Relaxed crystal structures

Mn4Se3Br2 (P-3m1), relaxed in r2SCAN+rVV10:
{"group": "P-3m1", "cell": {"a": 3.912, "c": 16.367}, "sites": [["Mn", "2d", "1/3", "2/3", 0.0948], ["Mn", "2d", "1/3", "2/3", 0.6793], ["Se", "1a", 0, 0, 0], ["Br", "2d", "1/3", "2/3", 0.4022], ["Se", "2d", "1/3", "2/3", 0.8213]]}

Mn4Se3Br2 (P-3m1), relaxed in r2SCAN+rVV10:
{"group": "P-3m1", "cell": {"a": 3.824, "c": 15.556}, "sites": [["Mn", "2d", "1/3", "2/3", 0.0999], ["Mn", "2c", 0, 0, 0.3002], ["Se", "1a", 0, 0, 0], ["Br", "2d", "1/3", "2/3", 0.3974], ["Se", "2d", "1/3", "2/3", 0.8003]]}

LaBr2 (P-3m1), relaxed in r2SCAN+rVV10:
{"group": "P-3m1", "cell": {"a": 4.087, "c": 20.795}, "sites": [["La", "1a", 0, 0, 0], ["La", "2d", "1/3", "2/3", 0.3322], ["Br", "2d", "1/3", "2/3", 0.0917], ["Br", "2d", "1/3", "2/3", 0.7607], ["Br", "2d", "1/3", "2/3", 0.575]]}

Ba2N (P-3m1), relaxed in r2SCAN+rVV10:
{"group": "P-3m1", "cell": {"a": 3.908, "c": 23.002}, "sites": [["N", "1a", 0, 0, 0], ["N", "2d", "1/3", "2/3", 0.333], ["Ba", "2d", "1/3", "2/3", 0.0655], ["Ba", "2d", "1/3", "2/3", 0.7344], ["Ba", "2d", "1/3", "2/3", 0.5994]]}

Na2Mg7 (P-3m1), relaxed in r2SCAN+rVV10:
{"group": "P-3m1", "cell": {"a": 3.24, "c": 24.249}, "sites": [["Mg", "1a", 0, 0, 0], ["Mg", "2d", "1/3", "2/3", 0.1056], ["Mg", "2d", "1/3", "2/3", 0.7896], ["Mg", "2d", "1/3", "2/3", 0.3152], ["Na", "2d", "1/3", "2/3", 0.5654]]}

Ag7Hg2 (P-3m1), relaxed in r2SCAN:
{"group": "P-3m1", "cell": {"a": 2.978, "c": 21.833}, "sites": [["Ag", "1a", 0, 0, 0], ["Ag", "2d", "1/3", "2/3", 0.1059], ["Ag", "2d", "1/3", "2/3", 0.7877], ["Ag", "2d", "1/3", "2/3", 0.3177], ["Hg", "2d", "1/3", "2/3", 0.5669]]}

Na3Nb2O4 (P-3m1), relaxed in r2SCAN+rVV10:
{"group": "P-3m1", "cell": {"a": 2.959, "c": 14.818}, "sites": [["Na", "1a", 0, 0, 0], ["O", "2d", "1/3", "2/3", 0.1052], ["Nb", "2d", "1/3", "2/3", 0.8071], ["O", "2d", "1/3", "2/3", 0.2815], ["Na", "2d", "1/3", "2/3", 0.6069]]}

Cs5H4 (P-3m1), relaxed in r2SCAN:
{"group": "P-3m1", "cell": {"a": 4.482, "c": 20.165}, "sites": [["Cs", "1a", 0, 0, 0], ["H", "2d", "1/3", "2/3", 0.0923], ["Cs", "2d", "1/3", "2/3", 0.8147], ["H", "2d", "1/3", "2/3", 0.283], ["Cs", "2d", "1/3", "2/3", 0.6216]]}

Cs5F4 (P-3m1), relaxed in r2SCAN:
{"group": "P-3m1", "cell": {"a": 4.232, "c": 19.4}, "sites": [["Cs", "1a", 0, 0, 0], ["F", "2d", "1/3", "2/3", 0.0902], ["Cs", "2d", "1/3", "2/3", 0.8193], ["F", "2d", "1/3", "2/3", 0.2783], ["Cs", "2d", "1/3", "2/3", 0.6284]]}

Cs5H4 (P-3m1), relaxed in r2SCAN+rVV10:
{"group": "P-3m1", "cell": {"a": 4.407, "c": 19.929}, "sites": [["Cs", "1a", 0, 0, 0], ["H", "2d", "1/3", "2/3", 0.0924], ["Cs", "2d", "1/3", "2/3", 0.815], ["H", "2d", "1/3", "2/3", 0.2828], ["Cs", "2d", "1/3", "2/3", 0.6219]]}

Cs4LaH2S2 (P-3m1), relaxed in r2SCAN:
{"group": "P-3m1", "cell": {"a": 4.375, "c": 20.754}, "sites": [["La", "1a", 0, 0, 0], ["S", "2d", "1/3", "2/3", 0.073], ["Cs", "2d", "1/3", "2/3", 0.8094], ["H", "2d", "1/3", "2/3", 0.2903], ["Cs", "2d", "1/3", "2/3", 0.6217]]}

Rb5H4 (P-3m1), relaxed in r2SCAN+rVV10:
{"group": "P-3m1", "cell": {"a": 4.171, "c": 18.722}, "sites": [["Rb", "1a", 0, 0, 0], ["H", "2d", "1/3", "2/3", 0.093], ["Rb", "2d", "1/3", "2/3", 0.8124], ["H", "2d", "1/3", "2/3", 0.2854], ["Rb", "2d", "1/3", "2/3", 0.6177]]}

Cs4NdH2S2 (P-3m1), relaxed in r2SCAN+U+rVV10:
{"group": "P-3m1", "cell": {"a": 4.259, "c": 20.593}, "sites": [["Nd", "1a", 0, 0, 0], ["S", "2d", "1/3", "2/3", 0.0736], ["Cs", "2d", "1/3", "2/3", 0.8096], ["H", "2d", "1/3", "2/3", 0.2911], ["Cs", "2d", "1/3", "2/3", 0.6221]]}

Cs2H (P-3m1), relaxed in r2SCAN+rVV10:
{"group": "P-3m1", "cell": {"a": 4.601, "c": 25.662}, "sites": [["H", "1a", 0, 0, 0], ["H", "2d", "1/3", "2/3", 0.3313], ["Cs", "2d", "1/3", "2/3", 0.0679], ["Cs", "2d", "1/3", "2/3", 0.7431], ["Cs", "2d", "1/3", "2/3", 0.5943]]}

Na2Ta3N4 (P-3m1), relaxed in r2SCAN+rVV10:
{"group": "P-3m1", "cell": {"a": 3.06, "c": 14.433}, "sites": [["Ta", "1a", 0, 0, 0], ["N", "2d", "1/3", "2/3", 0.0853], ["Ta", "2d", "1/3", "2/3", 0.818], ["N", "2d", "1/3", "2/3", 0.2632], ["Na", "2d", "1/3", "2/3", 0.6154]]}
